Relaxed structures: P3221 SiO2(01-11) on P21/c La2SiO5(010)

2 cells of SiO2(01-11) on 1 of La2SiO5(010), with [1-213] along [001]; the film is strained by −2.7% and −5.0% in the plane and +1.4% along its normal. The learned potential PET-MAD placed the film on the substrate, for up to three pairs of terminations. DFT then relaxed up to 6 Å on each side of the interface, with the rest of the substrate held and the rest of the film rigid, and the same atoms of each slab alone.

The interface (20 La, 122 O and 46 Si atoms), relaxed in r2SCAN+rVV10:
188
Lattice="7.0117 0 0 -2.962 8.7938 0 0 0 51.84" pbc="T T F"
O -0.28 3.738 6.644
O -0.182 1.078 7.43
O 1.026 7.808 7.44
La -1.102 8.633 7.487
La 0.918 5.48 7.691
Si -0.38 2.646 7.798
O -1.247 6.298 7.875
O 3.266 5.423 8.228
O 5.292 2.623 8.796
O 0.806 3.132 8.855
Si 4.555 6.111 8.945
La 5.159 0.142 9.123
O 2.796 0.94 9.244
O 4.349 7.703 9.357
La 3.096 3.392 9.637
O 4.907 5.214 10.245
O 1.329 5.254 10.281
La -0.475 3.397 11.003
O 0.948 7.767 11.14
La 1.575 0.075 11.188
O 6.346 0.999 11.164
O 1.717 2.571 11.616
Si 1.122 6.204 11.561
O 4.192 3.191 11.88
O -0.131 5.59 12.42
Si 2.915 2.626 12.723
O 2.348 6.218 12.669
O 3.111 1.05 13.132
O -2.303 7.8 13.087
La 2.444 8.693 13.074
La 4.545 5.372 13.293
O -0.83 3.582 14.034
O 2.676 3.582 13.995
La 1.04 5.372 14.735
O 6.617 1.05 14.896
O 1.203 7.8 14.941
La -1.062 8.693 14.955
Si -0.591 2.626 15.305
O -1.158 6.218 15.359
O 3.375 5.59 15.609
O 0.674 3.204 16.17
O 5.208 2.575 16.42
Si 4.641 6.167 16.474
La 5.111 0.101 16.825
O 2.846 0.994 16.838
O -2.568 7.744 16.883
La 3.01 3.422 17.044
O 4.879 5.212 17.745
O 1.373 5.212 17.785
La -0.496 3.422 18.486
O 0.938 7.744 18.647
La 1.605 0.101 18.705
O 6.352 0.994 18.692
O 1.702 2.575 19.11
Si 1.135 6.167 19.056
O 4.18 3.204 19.36
O -0.132 5.568 19.92
Si 2.92 2.631 20.22
O 2.337 6.203 20.173
O -2.314 7.728 20.532
La 2.456 8.712 20.619
O 3.102 1.069 20.662
La 4.537 5.373 20.773
O 2.724 3.64 21.468
O -0.989 3.58 21.63
La 0.969 5.344 22.198
O -0.22 1.056 22.29
O 1.231 7.721 22.423
La -1.085 8.639 22.457
Si -0.55 2.578 22.854
O -1.219 6.245 22.977
O 0.744 3.326 23.498
O 3.353 5.65 23.515
O 5.292 2.265 23.933
O 2.897 0.897 24.086
La 3.102 3.175 24.083
Si 4.764 6.029 24.211
La 1.895 8.686 24.478
O -2.412 7.518 24.989
O 5.286 4.814 25.195
O 0.667 7.14 25.689
O 2.219 3.045 26.098
Si -2.308 8.126 26.538
Si -1.107 4.145 26.594
O 1.664 0.5 26.814
O 4.045 1.274 26.838
O -0.738 2.571 26.773
O 3.221 8.778 26.836
O 2.624 5.869 26.881
Si 1.043 6.296 26.974
Si 2.518 1.853 27.063
O 0.178 4.935 27.078
Si 5.508 1.337 27.501
O -2.068 6.876 27.513
O 4.631 4.284 27.59
Si 3.883 5.686 27.848
O 0.891 7.045 28.417
O 2.355 2.342 28.585
O 5.406 1.335 29.117
O 3.532 5.73 29.407
Si 0.828 6.923 30.021
O 0.244 0.024 30.24
Si 2.288 2.449 30.171
O -1.3 4.426 30.247
Si 5.737 0.5 30.494
O -0.671 7.259 30.543
O 0.789 2.874 30.603
Si 4.184 4.823 30.575
O 1.095 5.445 30.629
O 1.872 7.971 30.645
O 2.634 1.015 30.806
O 3.363 3.465 30.782
Si 0.083 4.252 31.049
Si -1.364 8.602 31.069
O 5.585 1.32 31.897
O 4.104 5.716 31.897
O -0.236 4.213 32.636
O -1.717 8.61 32.636
Si 5.401 1.145 33.493
Si 3.92 5.542 33.493
O 1.79 2.969 33.628
O 0.309 7.366 33.628
O 3.881 1.488 33.912
Si 0.284 3.433 33.947
O 2.4 5.885 33.912
Si -1.197 7.83 33.947
O 4.178 4.043 34.011
O 2.697 8.44 34.011
O -0.585 2.114 34.249
O -2.066 6.511 34.249
Si 3.178 2.841 34.413
Si 1.697 7.237 34.413
O 0.221 4.355 35.266
O -1.26 8.752 35.266
O 2.892 2.852 36.005
O 1.411 7.249 36.005
Si 0.036 4.181 36.861
Si -1.445 8.578 36.861
O 4.918 1.608 36.996
O 3.437 6.005 36.996
O -0.002 0.127 37.281
Si 3.413 2.072 37.315
O -1.483 4.524 37.281
Si 1.932 6.469 37.315
O 0.294 2.682 37.38
O -1.187 7.079 37.38
O 2.544 0.752 37.618
O 1.063 5.149 37.618
Si 6.306 1.479 37.782
Si 4.825 5.876 37.782
O 3.349 2.994 38.634
O 1.868 7.391 38.634
O 6.021 1.491 39.374
O 4.54 5.888 39.374
O 1.053 0.193 40.219
Si 3.174 2.798 40.226
O -0.428 4.59 40.219
Si 1.693 7.195 40.226
Si 6.593 0.68 40.639
O 1.664 3.144 40.649
Si 5.112 5.077 40.639
O 0.183 7.54 40.649
O 3.429 1.292 40.732
O 1.948 5.689 40.732
O 4.208 3.771 41.027
O 2.728 8.168 41.027
Si 2.394 0.092 41.107
Si 0.913 4.489 41.107
O -0.371 1.606 41.953
O -1.853 6.003 41.953
O 1.949 0.126 42.643
O 0.468 4.523 42.643
Si 6.356 1.585 43.536
Si 4.875 5.982 43.536
O 4.744 1.885 43.617
O 2.463 3.286 43.552
O 3.263 6.282 43.617
O 0.982 7.683 43.552
Si 3.966 3.21 43.847
Si 2.485 7.607 43.847
O 6.374 0.059 44.143
Si 1.032 4.007 44.117
O 4.893 4.456 44.143
Si -0.449 8.404 44.117
O 0.157 2.625 44.394
O -1.324 7.022 44.394
O 2.702 0.674 45.2
O 1.221 5.071 45.2

The strained slab of P3221 SiO2(01-11) alone (72 O and 36 Si atoms), relaxed in r2SCAN+rVV10:
108
Lattice="7.0117 0 0 -2.962 8.7938 0 0 0 33.6" pbc="T T F"
O 0.289 5.242 7.287
O 1.398 2.947 7.524
O 3.712 1.383 8.014
O 6.189 2.297 8.082
Si -0.187 3.812 8.095
O 2.791 5.637 8.108
O 5.192 4.416 8.405
Si 2.268 2.028 8.463
Si 1.237 5.604 8.562
O 2.932 8.658 8.724
Si 5.136 1.332 8.755
Si 4.181 5.504 8.923
O 1.456 0.704 9.004
O -2.089 6.971 9.005
Si -2.605 8.428 9.293
O 0.614 4.36 9.472
O 0.947 6.887 9.555
O 2.695 2.767 9.856
O 5.086 1.499 10.415
O 3.621 5.365 10.463
Si 0.797 6.862 11.154
O -2.816 8.747 11.167
Si 2.378 2.518 11.391
O -1.282 4.295 11.429
Si 5.556 0.538 11.605
O -0.734 7.242 11.608
O 2.572 0.967 11.811
O 0.847 2.812 11.816
Si 4.22 4.691 11.774
O 1.813 7.953 11.789
O 1.103 5.47 11.903
Si 0.125 4.208 12.168
Si -1.402 8.58 12.161
O 3.404 3.386 12.264
O 5.588 1.319 13.009
O 4.107 5.715 13.009
O -0.233 4.213 13.749
O -1.714 8.609 13.749
Si 5.404 1.144 14.605
Si 3.923 5.541 14.605
O 1.793 2.968 14.74
O 0.312 7.365 14.74
O 3.884 1.487 15.024
O 2.403 5.884 15.024
Si 0.288 3.432 15.059
O 4.181 4.042 15.124
Si -1.193 7.829 15.059
O 2.7 8.439 15.124
O -0.581 2.113 15.361
O -2.062 6.51 15.361
Si 3.181 2.84 15.526
Si 1.7 7.236 15.526
O 0.224 4.354 16.378
O -1.257 8.751 16.378
O 2.896 2.851 17.117
O 1.414 7.248 17.117
Si 0.04 4.18 17.974
Si -1.441 8.577 17.974
O 4.922 1.607 18.109
O 3.441 6.004 18.109
O 0.001 0.126 18.393
Si 3.416 2.071 18.427
O -1.48 4.523 18.393
Si 1.935 6.468 18.427
O 0.298 2.681 18.492
O -1.183 7.078 18.492
O 2.547 0.751 18.73
O 1.066 5.148 18.73
Si 6.309 1.478 18.894
Si 4.829 5.875 18.894
O 3.352 2.993 19.747
O 1.871 7.39 19.747
O 6.024 1.49 20.486
O 4.543 5.887 20.486
O 1.056 0.192 21.331
Si 3.177 2.797 21.338
O -0.425 4.589 21.331
Si 1.696 7.194 21.338
Si 6.596 0.679 21.751
O 3.432 1.291 21.844
O 1.667 3.143 21.761
Si 5.115 5.075 21.751
O 1.951 5.688 21.844
O 0.186 7.539 21.761
O 4.212 3.77 22.14
O 2.731 8.167 22.14
Si 2.397 0.091 22.22
Si 0.916 4.488 22.22
O -0.368 1.605 23.065
O -1.849 6.002 23.065
O 1.952 0.125 23.755
O 0.471 4.522 23.755
Si 6.359 1.584 24.648
Si 4.878 5.981 24.648
O 4.747 1.885 24.729
O 2.467 3.285 24.665
O 3.266 6.281 24.729
O 0.985 7.682 24.665
Si 3.969 3.209 24.959
Si 2.488 7.606 24.959
Si 1.035 4.006 25.229
Si -0.446 8.403 25.229
O 6.377 0.058 25.255
O 4.896 4.455 25.255
O 0.16 2.624 25.506
O -1.321 7.021 25.506
O 2.705 0.673 26.313
O 1.224 5.07 26.313
